Relaxed surfaces of TiNb3S6 (P63/mcm)

Miller indices refer to the conventional cell with roughly a = 5.8 Å, c = 12.5 Å. A slab's termination, or an adsorbate's site, needn't be the most stable one. Unless it was free, the lattice is the bulk crystal's, which may come from another functional.

A (0001) slab (12 Nb, 24 S and 4 Ti atoms, net moment 4.6 μB), relaxed in r2SCAN+rVV10:
40
Lattice="5.7626 0 0 -0.0033 9.9793 0 0 0 27.2513" pbc="T T F"
Ti 0.019 0 7.572
S 3.843 0 8.973
S 0.965 1.68 8.978
S 3.842 3.326 8.965
S 0.938 4.99 8.973
S 3.84 6.653 8.967
S 0.964 8.298 8.978
Nb 5.742 3.342 10.546
Nb 2.871 4.988 10.516
Nb 5.743 6.637 10.547
Nb 2.9 1.675 10.552
Nb 2.896 8.304 10.552
Nb 0.001 9.977 10.579
S 3.826 0 12.141
S 0.966 1.682 12.131
S 3.841 3.331 12.129
S 0.952 4.989 12.126
S 3.835 6.642 12.127
S 0.965 8.293 12.133
Ti 0.014 0.001 13.63
Ti 2.866 4.988 13.622
S 1.927 0.001 15.126
S 4.801 1.659 15.123
S 1.913 3.308 15.121
S 4.816 4.989 15.11
S 1.911 6.676 15.118
S 4.804 8.326 15.124
Nb 0.009 0.002 16.735
Nb 2.9 1.648 16.705
Nb 5.742 3.315 16.7
Nb 2.875 4.992 16.672
Nb 5.743 6.665 16.699
Nb 2.896 8.332 16.705
S 1.941 0 18.279
S 4.801 1.664 18.286
S 1.915 3.31 18.273
S 4.8 4.99 18.279
S 1.913 6.671 18.273
S 4.799 8.316 18.285
Ti 2.86 4.99 19.679

A (0001) slab (6 Nb, 12 S and 2 Ti atoms, net moment 3.3 μB), relaxed in r2SCAN+rVV10 with the first 10 atoms held:
20
Lattice="5.7626 0 0 2.883 4.9896 0 0 0 25.717" pbc="T T F"
Nb 2.879 1.654 10.508
Nb 5.773 3.325 10.508
Nb 2.888 4.981 10.508
S 4.803 1.664 12.084
S 1.922 3.312 12.091
S 4.817 4.983 12.091
Ti 0 0 13.626
S 3.829 0.007 15.16
S 6.724 1.678 15.16
S 3.843 3.326 15.168
Ti 2.887 4.983 7.464
S 4.801 1.666 8.924
S 1.922 3.311 8.92
S 4.818 4.982 8.92
Nb 2.877 1.665 16.745
Nb 5.765 3.331 16.745
Nb 5.758 0.008 16.76
S 3.834 0.003 18.296
S 6.725 1.672 18.296
S 3.843 3.326 18.291

A (0001) slab (12 Nb, 24 S and 4 Ti atoms, net moment 4.8 μB), relaxed in r2SCAN:
40
Lattice="5.7823 0 0 -0.0021 10.014 0 0 0 27.3253" pbc="T T F"
Ti 5.762 0.001 7.594
S 1.924 0 8.991
S 4.812 1.685 8.996
S 1.925 3.336 8.986
S 4.841 5.006 8.992
S 1.924 6.678 8.985
S 4.812 8.33 8.997
Nb 2.899 5.009 10.53
Nb 5.777 0.003 10.596
Nb 2.872 1.681 10.569
Nb 0.017 3.353 10.564
Nb 0.019 6.66 10.563
Nb 2.869 8.333 10.569
S 4.813 1.687 12.147
S 1.935 3.355 12.138
S 4.818 5.007 12.137
S 1.93 6.666 12.141
S 4.813 8.333 12.143
S 1.937 0 12.155
Ti 5.768 -0.001 13.667
Ti 2.904 5.008 13.659
S 3.854 0 15.188
S 0.955 1.652 15.187
S 3.86 3.32 15.179
S 0.953 5.007 15.17
S 3.857 6.688 15.182
S 0.958 8.355 15.184
Nb 2.895 5.004 16.729
Nb 2.873 1.654 16.762
Nb 0.018 3.326 16.756
Nb 0.019 6.688 16.757
Nb 2.869 8.361 16.762
Nb 5.771 10.012 16.796
S 3.831 0.001 18.333
S 0.965 1.671 18.34
S 3.86 3.322 18.329
S 0.966 5.007 18.335
S 3.858 6.691 18.328
S 0.964 8.343 18.341
Ti 2.91 5.006 19.731

A (0001) slab with H added as an adsorbate (1 H, 24 Nb, 48 S and 8 Ti atoms, net moment 8.6 μB), relaxed in r2SCAN with the first 42 atoms held:
81
Lattice="5.7802 10.014 0 -5.7844 10.014 0 0 0 27.3253" pbc="T T F"
Ti -0.022 10.015 6.344
Ti 5.76 10.015 6.344
S -0.97 1.685 7.746
S 1.925 3.336 7.736
S -0.941 5.006 7.742
S -3.858 6.678 7.735
S 1.924 6.678 7.735
S -0.97 8.33 7.747
S -3.86 10.014 7.741
S 1.922 10.014 7.741
S -0.972 11.699 7.746
S 1.923 13.35 7.736
S -0.943 15.02 7.742
S -0.972 18.344 7.747
Nb 0.017 3.353 9.314
Nb -2.883 5.009 9.28
Nb 0.019 6.66 9.313
Nb -2.913 8.333 9.319
Nb 2.869 8.333 9.319
Nb -0.007 10.017 9.346
Nb 5.775 10.017 9.346
Nb -2.912 11.695 9.319
Nb 2.87 11.695 9.319
Nb 0.015 13.367 9.314
Nb -2.885 15.023 9.28
Nb 0.017 16.674 9.313
S -0.969 1.687 10.897
S 1.935 3.355 10.888
S -0.964 5.007 10.887
S 1.93 6.666 10.891
S -0.969 8.333 10.893
S -3.847 10.014 10.905
S 1.935 10.014 10.905
S -0.972 11.701 10.897
S 1.933 13.369 10.888
S -0.966 15.021 10.887
S 1.928 16.68 10.891
S -0.971 18.347 10.893
Ti -2.878 5.008 12.409
Ti -0.016 10.013 12.417
Ti 5.766 10.013 12.417
Ti -2.88 15.022 12.409
S 0.963 5.01 13.919
S -1.923 6.691 13.932
S 3.86 6.697 13.928
S -4.822 8.358 13.928
S 0.954 8.36 13.93
S -1.932 10.013 13.932
S 3.848 10.017 13.933
S -4.826 11.67 13.928
S 0.956 11.671 13.933
S -1.921 13.335 13.931
S 3.859 13.334 13.929
S 0.959 15.021 13.923
Nb 0.022 3.331 15.496
Nb -2.885 5.004 15.479
Nb 0.018 6.686 15.503
Nb -2.916 8.359 15.511
Nb 2.868 8.362 15.509
Nb -0.014 10.012 15.54
Nb 5.77 10.015 15.536
Nb -2.912 11.668 15.509
Nb 2.867 11.669 15.512
Nb 0.018 13.338 15.507
Nb -2.884 15.023 15.478
Nb 0.018 16.71 15.498
S 0.963 1.673 17.079
S -1.912 3.33 17.091
S 0.971 5.009 17.078
S -1.928 6.68 17.089
S 3.861 6.692 17.077
S -4.821 8.348 17.081
S 0.961 8.343 17.083
S -1.956 10.013 17.078
S 3.829 10.014 17.077
S 0.96 11.681 17.085
S -1.927 13.34 17.08
S 0.967 15.032 17.097
Ti -2.86 5.009 18.499
Ti -2.879 15.026 18.488
H -2.664 5.222 20.236
